Relaxed structures from a DFT study of SiH3Cl adsorbed on bare Cu(111)

They can include metastable forms and reference structures, such as a clean host or a free molecule. Learned potentials proposed many of the starting structures, and made any amorphous part.

A slab (ClCu64H3Si), relaxed in r2SCAN+rVV10 with the first 32 atoms held:
69
Lattice="10.07 0 0 -5.035 8.7209 0 0 0 23" pbc="T T F"
Cu 0 1.454 5
Cu 2.518 1.454 5
Cu 5.035 1.454 5
Cu 7.553 1.454 5
Cu -1.259 3.634 5
Cu 1.259 3.634 5
Cu 3.776 3.634 5
Cu 6.294 3.634 5
Cu -2.518 5.814 5
Cu 0 5.814 5
Cu 2.518 5.814 5
Cu 5.035 5.814 5
Cu -3.776 7.994 5
Cu -1.259 7.994 5
Cu 1.259 7.994 5
Cu 3.776 7.994 5
Cu 1.259 0.727 7.056
Cu 3.776 0.727 7.056
Cu 6.294 0.727 7.056
Cu 8.811 0.727 7.056
Cu 0 2.907 7.056
Cu 2.518 2.907 7.056
Cu 5.035 2.907 7.056
Cu 7.553 2.907 7.056
Cu -1.259 5.087 7.056
Cu 1.259 5.087 7.056
Cu 3.776 5.087 7.056
Cu 6.294 5.087 7.056
Cu -2.518 7.267 7.056
Cu 0 7.267 7.056
Cu 2.518 7.267 7.056
Cu 5.035 7.267 7.056
Cu 2.478 0.017 9.087
Cu 4.999 0.015 9.098
Cu 7.519 0.02 9.089
Cu 10.033 0.017 9.083
Cu 1.22 2.211 9.103
Cu 3.738 2.2 9.098
Cu 6.259 2.202 9.098
Cu 8.778 2.204 9.102
Cu -0.033 4.386 9.146
Cu 2.473 4.374 9.104
Cu 4.998 4.384 9.087
Cu 7.523 4.38 9.101
Cu -1.284 6.554 9.108
Cu 1.213 6.557 9.106
Cu 3.739 6.562 9.085
Cu 6.254 6.562 9.084
Cu -0.062 1.448 11.104
Cu 2.474 1.466 11.121
Cu 4.988 1.483 11.13
Cu 7.495 1.475 11.123
Cu 3.756 3.66 11.114
Cu 6.231 3.66 11.122
Cu -2.603 5.849 11.105
Cu 4.981 5.843 11.122
Cu 2.495 5.855 11.112
Cu -3.834 8.019 11.118
Cu -1.316 8.041 11.122
Cu 3.724 8.02 11.123
Cu 1.221 8.051 11.113
Cu -1.351 3.642 11.15
Cu 1.234 3.635 11.191
Cu -0.058 5.883 11.205
H 1.356 3.284 12.757
H -0.226 6.158 12.789
Si 0.518 4.699 13.122
Cl -1.144 3.76 13.999
H 1.39 5.167 14.221

A slab (ClCu64H3Si), relaxed in r2SCAN+rVV10 with the first 32 atoms held:
69
Lattice="10.07 0 0 -5.035 8.7209 0 0 0 23" pbc="T T F"
Cu 0 1.454 5
Cu 2.518 1.454 5
Cu 5.035 1.454 5
Cu 7.553 1.454 5
Cu -1.259 3.634 5
Cu 1.259 3.634 5
Cu 3.776 3.634 5
Cu 6.294 3.634 5
Cu -2.518 5.814 5
Cu 0 5.814 5
Cu 2.518 5.814 5
Cu 5.035 5.814 5
Cu -3.776 7.994 5
Cu -1.259 7.994 5
Cu 1.259 7.994 5
Cu 3.776 7.994 5
Cu 1.259 0.727 7.056
Cu 3.776 0.727 7.056
Cu 6.294 0.727 7.056
Cu 8.811 0.727 7.056
Cu 0 2.907 7.056
Cu 2.518 2.907 7.056
Cu 5.035 2.907 7.056
Cu 7.553 2.907 7.056
Cu -1.259 5.087 7.056
Cu 1.259 5.087 7.056
Cu 3.776 5.087 7.056
Cu 6.294 5.087 7.056
Cu -2.518 7.267 7.056
Cu 0 7.267 7.056
Cu 2.518 7.267 7.056
Cu 5.035 7.267 7.056
Cu 2.486 0.015 9.102
Cu 4.997 0.016 9.102
Cu 7.519 0.024 9.083
Cu 10.031 0.023 9.083
Cu 1.22 2.2 9.087
Cu 3.74 2.199 9.098
Cu 6.26 2.199 9.089
Cu 8.774 2.202 9.085
Cu -0.035 4.392 9.103
Cu 2.481 4.384 9.098
Cu 5.004 4.384 9.098
Cu 7.516 4.392 9.106
Cu -1.297 6.557 9.146
Cu 1.213 6.559 9.103
Cu 3.742 6.566 9.088
Cu 6.269 6.556 9.108
Cu -0.053 1.486 11.122
Cu 2.463 1.494 11.122
Cu 4.988 1.492 11.123
Cu 7.504 1.486 11.123
Cu -1.306 3.634 11.113
Cu 1.226 3.638 11.114
Cu 6.225 3.637 11.113
Cu 3.727 3.659 11.13
Cu 2.485 5.845 11.121
Cu 4.966 5.84 11.122
Cu 3.725 8.032 11.118
Cu -3.85 8.05 11.105
Cu 1.233 8.05 11.103
Cu -2.607 5.829 11.204
Cu -0.013 5.835 11.19
Cu -1.313 8.07 11.152
H -2.927 5.845 12.79
H 0.353 5.915 12.756
Si -1.292 5.924 13.119
Cl -1.31 7.835 13.991
H -1.259 4.939 14.222

A slab (ClCu64H3Si), relaxed in r2SCAN+rVV10 with the first 32 atoms held:
69
Lattice="10.07 0 0 -5.035 8.7209 0 0 0 23" pbc="T T F"
Cu 0 1.454 5
Cu 2.518 1.454 5
Cu 5.035 1.454 5
Cu 7.553 1.454 5
Cu -1.259 3.634 5
Cu 1.259 3.634 5
Cu 3.776 3.634 5
Cu 6.294 3.634 5
Cu -2.518 5.814 5
Cu 0 5.814 5
Cu 2.518 5.814 5
Cu 5.035 5.814 5
Cu -3.776 7.994 5
Cu -1.259 7.994 5
Cu 1.259 7.994 5
Cu 3.776 7.994 5
Cu 1.259 0.727 7.056
Cu 3.776 0.727 7.056
Cu 6.294 0.727 7.056
Cu 8.811 0.727 7.056
Cu 0 2.907 7.056
Cu 2.518 2.907 7.056
Cu 5.035 2.907 7.056
Cu 7.553 2.907 7.056
Cu -1.259 5.087 7.056
Cu 1.259 5.087 7.056
Cu 3.776 5.087 7.056
Cu 6.294 5.087 7.056
Cu -2.518 7.267 7.056
Cu 0 7.267 7.056
Cu 2.518 7.267 7.056
Cu 5.035 7.267 7.056
Cu 2.499 0.014 9.102
Cu 4.999 0.016 9.097
Cu 7.511 0.018 9.098
Cu 10.037 0.021 9.092
Cu 1.225 2.196 9.088
Cu 3.742 2.22 9.12
Cu 6.261 2.193 9.1
Cu 8.781 2.199 9.092
Cu -0.035 4.395 9.115
Cu 2.484 4.385 9.095
Cu 5.004 4.382 9.09
Cu 7.522 4.379 9.096
Cu 1.233 6.545 9.123
Cu -1.277 6.565 9.128
Cu 3.741 6.566 9.089
Cu 6.242 6.556 9.109
Cu -0.044 1.478 11.131
Cu 2.469 1.49 11.117
Cu 4.999 1.504 11.12
Cu 7.514 1.489 11.131
Cu -1.317 3.638 11.123
Cu 1.213 3.626 11.104
Cu 6.263 3.654 11.127
Cu -2.59 5.831 11.105
Cu -3.828 8.025 11.113
Cu 1.238 8.046 11.144
Cu 3.744 8.046 11.116
Cu 3.734 3.667 11.178
Cu -0.055 5.789 11.214
Cu 2.499 5.843 11.174
Cu 4.99 5.844 11.178
Cu -1.317 8.05 11.182
H 3.744 5.112 12.126
H -0.104 5.661 12.921
Si 0.472 7.142 13.082
Cl -1.209 8.093 13.955
H 1.388 6.95 14.232

A slab (ClCu64H3Si), relaxed in rev-vdW-DF2 with the first 32 atoms held:
69
Lattice="10.204 0 0 -5.102 8.8369 0 0 0 23.3059" pbc="T T F"
Cu 0 1.473 5.066
Cu 2.551 1.473 5.066
Cu 5.102 1.473 5.066
Cu 7.653 1.473 5.066
Cu -1.276 3.682 5.066
Cu 1.276 3.682 5.066
Cu 3.826 3.682 5.066
Cu 6.378 3.682 5.066
Cu -2.551 5.891 5.066
Cu 0 5.891 5.066
Cu 2.551 5.891 5.066
Cu 5.102 5.891 5.066
Cu -3.826 8.1 5.066
Cu -1.276 8.1 5.066
Cu 1.276 8.1 5.066
Cu 3.826 8.1 5.066
Cu 1.276 0.737 7.15
Cu 3.826 0.737 7.15
Cu 6.378 0.737 7.15
Cu 8.928 0.737 7.15
Cu 0 2.946 7.15
Cu 2.551 2.946 7.15
Cu 5.102 2.946 7.15
Cu 7.653 2.946 7.15
Cu -1.276 5.155 7.15
Cu 1.276 5.155 7.15
Cu 3.826 5.155 7.15
Cu 6.378 5.155 7.15
Cu -2.551 7.364 7.15
Cu 0 7.364 7.15
Cu 2.552 7.364 7.15
Cu 5.102 7.364 7.15
Cu 2.515 0.017 9.208
Cu 5.072 0.014 9.222
Cu 7.62 0.019 9.21
Cu 10.167 0.018 9.204
Cu 1.238 2.232 9.216
Cu 3.794 2.228 9.216
Cu 6.35 2.228 9.222
Cu 8.892 2.238 9.225
Cu 2.513 4.439 9.216
Cu 5.069 4.441 9.208
Cu 7.631 4.43 9.229
Cu -1.296 6.641 9.229
Cu 1.232 6.644 9.225
Cu 6.344 6.647 9.203
Cu 3.793 6.65 9.205
Cu -0.043 4.443 9.26
Cu -0.035 1.468 11.254
Cu 2.514 1.491 11.271
Cu 5.056 1.499 11.281
Cu 7.598 1.487 11.27
Cu -1.346 3.684 11.338
Cu 1.272 3.684 11.279
Cu 3.792 3.705 11.271
Cu 6.301 3.704 11.266
Cu -2.628 5.936 11.26
Cu 2.538 5.924 11.254
Cu 5.058 5.919 11.271
Cu -0.038 5.951 11.338
Cu -3.873 8.124 11.271
Cu 1.236 8.141 11.27
Cu 3.784 8.125 11.268
Cu -1.333 8.156 11.266
H -1.473 3.37 12.937
H 0.17 6.217 12.938
Si -0.638 4.786 13.297
Cl 0.992 3.844 14.247
H -1.54 5.307 14.359

A slab (ClCu64H3Si), relaxed in vdW-DF2 with the first 32 atoms held:
69
Lattice="10.6168 0 0 -5.3084 9.1944 0 0 0 24.2489" pbc="T T F"
Cu 0 1.533 5.271
Cu 2.655 1.533 5.271
Cu 5.308 1.533 5.271
Cu 7.963 1.533 5.271
Cu -1.327 3.831 5.271
Cu 1.327 3.831 5.271
Cu 3.981 3.831 5.271
Cu 6.636 3.831 5.271
Cu -2.655 6.13 5.271
Cu 0 6.13 5.271
Cu 2.655 6.13 5.271
Cu 5.308 6.13 5.271
Cu -3.981 8.428 5.271
Cu -1.327 8.428 5.271
Cu 1.327 8.428 5.271
Cu 3.981 8.428 5.271
Cu 1.327 0.766 7.439
Cu 3.981 0.766 7.439
Cu 6.636 0.766 7.439
Cu 9.289 0.766 7.439
Cu 0 3.065 7.439
Cu 2.655 3.065 7.439
Cu 5.308 3.065 7.439
Cu 7.963 3.065 7.439
Cu -1.327 5.363 7.439
Cu 1.327 5.363 7.439
Cu 3.981 5.363 7.439
Cu 6.636 5.363 7.439
Cu -2.655 7.662 7.439
Cu 0 7.662 7.439
Cu 2.655 7.662 7.439
Cu 5.308 7.662 7.439
Cu 2.631 0.013 9.588
Cu 5.286 0.013 9.588
Cu 7.94 0.013 9.588
Cu 10.594 0.013 9.588
Cu 1.305 2.311 9.587
Cu 3.959 2.312 9.589
Cu 6.613 2.311 9.588
Cu 9.267 2.311 9.588
Cu -0.023 4.61 9.587
Cu 2.632 4.611 9.588
Cu 5.285 4.61 9.588
Cu 7.94 4.61 9.587
Cu -1.35 6.909 9.587
Cu 1.305 6.91 9.588
Cu 3.959 6.909 9.588
Cu 6.612 6.909 9.588
Cu -0.022 1.544 11.741
Cu 2.632 1.545 11.743
Cu 5.286 1.545 11.743
Cu 7.94 1.545 11.741
Cu -1.35 3.842 11.738
Cu 1.306 3.843 11.737
Cu 3.959 3.844 11.743
Cu 6.612 3.843 11.739
Cu -2.679 6.144 11.738
Cu -0.021 6.144 11.738
Cu 2.633 6.143 11.741
Cu 5.285 6.142 11.742
Cu -4.004 8.442 11.742
Cu -1.35 8.443 11.738
Cu 1.305 8.442 11.741
Cu 3.959 8.441 11.742
H -1.326 3.965 14.849
H -0.116 6.064 14.849
H -2.539 6.062 14.905
Si -1.316 5.358 15.342
Cl -1.267 5.329 17.43

A slab (ClCu64H3Si), relaxed in RPBE with the first 32 atoms held:
69
Lattice="10.3882 0 0 -5.1941 8.9965 0 0 0 23.7268" pbc="T T F"
Cu 0 1.5 5.158
Cu 2.598 1.5 5.158
Cu 5.194 1.5 5.158
Cu 7.792 1.5 5.158
Cu -1.299 3.749 5.158
Cu 1.299 3.749 5.158
Cu 3.895 3.749 5.158
Cu 6.493 3.749 5.158
Cu -2.598 5.998 5.158
Cu 0 5.998 5.158
Cu 2.598 5.998 5.158
Cu 5.194 5.998 5.158
Cu -3.895 8.247 5.158
Cu -1.299 8.247 5.158
Cu 1.299 8.247 5.158
Cu 3.895 8.247 5.158
Cu 1.299 0.75 7.279
Cu 3.895 0.75 7.279
Cu 6.493 0.75 7.279
Cu 9.089 0.75 7.279
Cu 0 2.999 7.279
Cu 2.598 2.999 7.279
Cu 5.194 2.999 7.279
Cu 7.792 2.999 7.279
Cu -1.299 5.248 7.279
Cu 1.299 5.248 7.279
Cu 3.895 5.248 7.279
Cu 6.493 5.248 7.279
Cu -2.598 7.497 7.279
Cu 0 7.497 7.279
Cu 2.598 7.497 7.279
Cu 5.194 7.497 7.279
Cu 2.561 0.017 9.371
Cu 5.163 0.016 9.383
Cu 7.756 0.02 9.372
Cu 10.349 0.02 9.367
Cu 1.26 2.269 9.372
Cu 3.862 2.269 9.378
Cu 6.463 2.268 9.383
Cu 9.053 2.284 9.397
Cu -0.05 4.527 9.427
Cu 2.561 4.522 9.372
Cu 5.161 4.521 9.371
Cu 7.771 4.509 9.4
Cu -1.318 6.759 9.4
Cu 1.249 6.761 9.397
Cu 3.858 6.771 9.367
Cu 6.457 6.768 9.363
Cu -0.033 1.499 11.45
Cu 1.292 3.752 11.447
Cu -2.681 6.046 11.447
Cu 2.581 6.026 11.45
Cu 2.557 1.521 11.466
Cu 5.147 1.527 11.471
Cu 7.737 1.516 11.462
Cu 3.857 3.772 11.466
Cu 6.416 3.769 11.458
Cu 5.146 6.027 11.46
Cu -3.945 8.274 11.46
Cu -1.355 8.303 11.458
Cu 1.256 8.285 11.462
Cu 3.851 8.273 11.461
Cu -1.355 3.76 11.572
Cu -0.038 6.041 11.572
H -1.521 3.521 13.2
H 0.085 6.303 13.201
Si -0.792 4.955 13.602
H -1.871 5.577 14.422
Cl 0.609 4.145 14.949

A slab (ClCu64H3Si), relaxed in rev-vdW-DF2 with the first 32 atoms held:
69
Lattice="10.204 0 0 -5.102 8.8369 0 0 0 23.3059" pbc="T T F"
Cu 0 1.473 5.066
Cu 2.551 1.473 5.066
Cu 5.102 1.473 5.066
Cu 7.653 1.473 5.066
Cu -1.276 3.682 5.066
Cu 1.276 3.682 5.066
Cu 3.826 3.682 5.066
Cu 6.378 3.682 5.066
Cu -2.551 5.891 5.066
Cu 0 5.891 5.066
Cu 2.551 5.891 5.066
Cu 5.102 5.891 5.066
Cu -3.826 8.1 5.066
Cu -1.276 8.1 5.066
Cu 1.276 8.1 5.066
Cu 3.826 8.1 5.066
Cu 1.276 0.737 7.15
Cu 3.826 0.737 7.15
Cu 6.378 0.737 7.15
Cu 8.928 0.737 7.15
Cu 0 2.946 7.15
Cu 2.551 2.946 7.15
Cu 5.102 2.946 7.15
Cu 7.653 2.946 7.15
Cu -1.276 5.155 7.15
Cu 1.276 5.155 7.15
Cu 3.826 5.155 7.15
Cu 6.378 5.155 7.15
Cu -2.551 7.364 7.15
Cu 0 7.364 7.15
Cu 2.552 7.364 7.15
Cu 5.102 7.364 7.15
Cu 2.533 0.013 9.217
Cu 5.071 0.014 9.214
Cu 7.611 0.016 9.22
Cu 10.173 0.021 9.211
Cu 1.243 2.223 9.207
Cu 3.794 2.248 9.238
Cu 6.348 2.221 9.218
Cu 8.901 2.227 9.21
Cu 2.519 4.44 9.212
Cu 5.073 4.439 9.209
Cu 7.624 4.436 9.214
Cu -0.033 4.454 9.236
Cu 1.251 6.631 9.243
Cu 6.327 6.642 9.227
Cu -1.291 6.65 9.245
Cu 3.794 6.653 9.205
Cu -0.039 1.495 11.282
Cu 2.507 1.506 11.266
Cu 5.069 1.521 11.265
Cu 7.618 1.505 11.279
Cu -1.329 3.684 11.271
Cu 1.233 3.673 11.251
Cu 3.788 3.709 11.326
Cu 6.352 3.699 11.274
Cu -2.62 5.907 11.252
Cu 2.536 5.918 11.313
Cu 5.064 5.921 11.326
Cu -3.872 8.129 11.262
Cu 1.258 8.15 11.298
Cu -1.331 8.154 11.314
Cu 3.799 8.151 11.261
Cu -0.054 5.864 11.361
H 3.796 5.178 12.259
H -0.102 5.759 13.104
Si 0.507 7.228 13.26
Cl -1.133 8.218 14.184
H 1.466 7.017 14.385

A slab (ClCu64H3Si), relaxed in vdW-DF2 with the first 32 atoms held:
69
Lattice="10.6168 0 0 -5.3084 9.1944 0 0 0 24.2489" pbc="T T F"
Cu 0 1.533 5.271
Cu 2.655 1.533 5.271
Cu 5.308 1.533 5.271
Cu 7.963 1.533 5.271
Cu -1.327 3.831 5.271
Cu 1.327 3.831 5.271
Cu 3.981 3.831 5.271
Cu 6.636 3.831 5.271
Cu -2.655 6.13 5.271
Cu 0 6.13 5.271
Cu 2.655 6.13 5.271
Cu 5.308 6.13 5.271
Cu -3.981 8.428 5.271
Cu -1.327 8.428 5.271
Cu 1.327 8.428 5.271
Cu 3.981 8.428 5.271
Cu 1.327 0.766 7.439
Cu 3.981 0.766 7.439
Cu 6.636 0.766 7.439
Cu 9.289 0.766 7.439
Cu 0 3.065 7.439
Cu 2.655 3.065 7.439
Cu 5.308 3.065 7.439
Cu 7.963 3.065 7.439
Cu -1.327 5.363 7.439
Cu 1.327 5.363 7.439
Cu 3.981 5.363 7.439
Cu 6.636 5.363 7.439
Cu -2.655 7.662 7.439
Cu 0 7.662 7.439
Cu 2.655 7.662 7.439
Cu 5.308 7.662 7.439
Cu 2.642 0.01 9.586
Cu 7.918 0.005 9.601
Cu 10.597 0.018 9.581
Cu 1.304 2.306 9.581
Cu 3.955 2.339 9.613
Cu 6.614 2.299 9.581
Cu 9.268 2.308 9.587
Cu -0.023 4.612 9.578
Cu 2.627 4.613 9.581
Cu 5.287 4.61 9.575
Cu 7.946 4.615 9.579
Cu -1.343 6.921 9.591
Cu 1.329 6.918 9.628
Cu 3.954 6.915 9.583
Cu 6.585 6.898 9.612
Cu -0.013 9.189 9.607
Cu -0.018 1.548 11.749
Cu 2.623 1.555 11.729
Cu 5.282 1.573 11.709
Cu 7.953 1.564 11.732
Cu -1.35 3.845 11.747
Cu 1.275 3.827 11.721
Cu 6.642 3.834 11.716
Cu -2.69 6.135 11.725
Cu -0.031 6.117 11.71
Cu -4.013 8.446 11.73
Cu 3.976 8.476 11.712
Cu 3.956 3.829 11.804
Cu 2.624 6.136 11.797
Cu 5.302 6.153 11.806
Cu -1.381 8.439 11.762
Cu 1.322 8.447 11.872
H 3.965 5.375 12.652
Si 1.143 8.479 14.209
Cl -0.937 8.345 14.785
H 6.921 0.523 14.882
H 1.775 7.338 14.918

A slab (ClCu64H3Si), relaxed in RPBE with the first 32 atoms held:
69
Lattice="10.3882 0 0 -5.1941 8.9965 0 0 0 23.7268" pbc="T T F"
Cu 0 1.5 5.158
Cu 2.598 1.5 5.158
Cu 5.194 1.5 5.158
Cu 7.792 1.5 5.158
Cu -1.299 3.749 5.158
Cu 1.299 3.749 5.158
Cu 3.895 3.749 5.158
Cu 6.493 3.749 5.158
Cu -2.598 5.998 5.158
Cu 0 5.998 5.158
Cu 2.598 5.998 5.158
Cu 5.194 5.998 5.158
Cu -3.895 8.247 5.158
Cu -1.299 8.247 5.158
Cu 1.299 8.247 5.158
Cu 3.895 8.247 5.158
Cu 1.299 0.75 7.279
Cu 3.895 0.75 7.279
Cu 6.493 0.75 7.279
Cu 9.089 0.75 7.279
Cu 0 2.999 7.279
Cu 2.598 2.999 7.279
Cu 5.194 2.999 7.279
Cu 7.792 2.999 7.279
Cu -1.299 5.248 7.279
Cu 1.299 5.248 7.279
Cu 3.895 5.248 7.279
Cu 6.493 5.248 7.279
Cu -2.598 7.497 7.279
Cu 0 7.497 7.279
Cu 2.598 7.497 7.279
Cu 5.194 7.497 7.279
Cu 2.577 0.014 9.375
Cu 5.169 0.012 9.377
Cu 7.742 0.013 9.393
Cu 10.356 0.02 9.375
Cu 1.265 2.263 9.371
Cu 3.861 2.291 9.402
Cu 6.461 2.26 9.382
Cu 9.062 2.268 9.374
Cu -0.034 4.54 9.408
Cu 2.563 4.521 9.373
Cu 5.165 4.518 9.368
Cu 7.761 4.516 9.377
Cu -1.313 6.766 9.406
Cu 1.272 6.752 9.419
Cu 3.861 6.774 9.367
Cu 6.439 6.761 9.392
Cu 1.253 3.74 11.445
Cu -2.669 6.016 11.446
Cu -0.039 1.522 11.476
Cu 2.555 1.528 11.462
Cu 5.157 1.544 11.46
Cu 7.755 1.53 11.472
Cu -1.353 3.752 11.466
Cu 3.857 3.779 11.522
Cu 6.468 3.763 11.465
Cu 2.588 6.021 11.512
Cu 5.154 6.024 11.521
Cu -3.936 8.275 11.459
Cu -1.347 8.295 11.486
Cu 1.269 8.287 11.534
Cu 3.868 8.299 11.454
Cu -0.062 5.984 11.589
H 3.874 5.267 12.441
H -0.102 5.874 13.35
Si 0.632 7.281 13.545
H 1.713 6.886 14.503
Cl -0.739 8.311 14.787
